Relaxed structures from a DFT study of the aqueous cleavage of the Ta-O bond of TaO(OH)2-OTaO(OH)2 (a cluster model of Ta2O5) by F⁻; 3 further explicit waters

They can include metastable forms and fragments. Learned potentials proposed many of the starting structures.

The reactants' complex (1 F, 10 H, 10 O and 2 Ta atoms, charge -1, singlet), relaxed in B3LYP-D4 in a continuum of water:
23
pbc="F F F"
O -1.977 -2.171 1.544
Ta -1.602 -0.976 0.285
O -3.468 -0.495 -0.203
O -1.231 -2.228 -1.201
O 0.315 -0.634 0.653
Ta 1.929 -0.367 -0.349
O 3.89 -0.438 -0.246
O 2.195 1.138 1.225
O 1.809 -2.175 -1.124
F 0.177 2.3 1.953
O -1.748 0.861 1.474
O -1.224 0.651 -1.499
O 1.474 0.696 -1.714
H -3.655 0.244 -0.799
H 4.397 -0.673 0.545
H 1.351 1.662 1.547
H 0.889 -2.481 -1.247
H -2.544 1.405 1.385
H -0.937 1.481 1.671
H -1.573 1.534 -1.304
H 2.946 1.747 1.163
H -0.251 0.774 -1.668
H -1.162 -1.854 -2.092

The products' complex (1 F, 10 H, 10 O and 2 Ta atoms, charge -1, singlet), relaxed in B3LYP-D4 in a continuum of water:
23
pbc="F F F"
O -0.759 -2.151 0.758
Ta -1.744 -1.593 -0.623
O -3.685 -1.914 -0.304
O -2.031 0.31 -0.014
O -0.582 -0.697 -2.024
Ta 1.977 1.058 0.681
O -0.144 1.442 1.361
O 1.577 -0.801 1.03
O 3.842 0.691 0.289
F 2.217 1.318 2.642
O -1.744 -3.206 -1.756
O 1.197 1.034 -1.069
O 2.118 3.032 0.561
H -4.154 -1.269 0.245
H -2.501 0.943 -0.578
H 0.739 -1.325 0.978
H 0.531 0.393 -1.45
H -0.315 1.233 2.293
H -2.152 -3.232 -2.634
H -0.183 -1.294 -2.674
H 4.486 1.398 0.137
H 2.2 3.622 1.324
H -0.888 1.009 0.825

An intermediate (1 F, 10 H, 10 O and 2 Ta atoms, charge -1, singlet), relaxed in B3LYP-D4 in a continuum of water:
23
pbc="F F F"
O 3.21 -0.149 -1
Ta 1.915 -0.3 0.206
O 1.815 1.356 1.38
O 2.893 -1.211 1.663
O 0.344 0.534 -0.684
Ta -1.516 0.833 -0.378
O -2.147 -0.078 -1.941
O -1.586 -0.713 0.87
O -0.736 1.951 1.482
F -3.26 1.245 0.476
O 0.854 -2.01 -0.071
O -0.782 -2.394 -2.212
O -1.591 2.642 -1.151
H 2.371 1.374 2.172
H -1.896 3.471 -0.756
H -0.86 -1.353 0.73
H -0.884 2.909 1.467
H 0.261 1.817 1.549
H 1.227 -2.818 0.309
H -0.227 -2.421 -3.005
H -1.713 -0.954 -2.144
H -0.147 -2.279 -1.456
H 2.456 -1.452 2.493

An intermediate (1 F, 10 H, 10 O and 2 Ta atoms, charge -1, singlet), relaxed in B3LYP-D4 in a continuum of water:
23
pbc="F F F"
O 3.223 -0.647 0.421
Ta 1.971 0.436 -0.207
O 1.545 -0.032 -2.05
O 3.079 1.958 -0.763
O 0.305 -0.765 0.347
Ta -1.802 -0.46 0.296
O -2.176 -1.579 -1.048
O -1.843 -1.743 1.798
O -1.244 1.078 2.027
F -3.615 0.179 0.68
O 1.189 1.583 1.279
O -0.243 -1.905 -2.926
O -1.329 1.145 -0.746
H 0.914 -0.733 -2.349
H -0.875 1.916 -0.376
H -1.512 -1.542 2.684
H -1.281 0.753 2.939
H 1.62 2.43 1.462
H -0.286 1.345 1.857
H -0.974 -1.841 -2.258
H 0.102 -2.805 -2.834
H 0.557 -1.531 0.885
H 2.672 2.762 -1.12
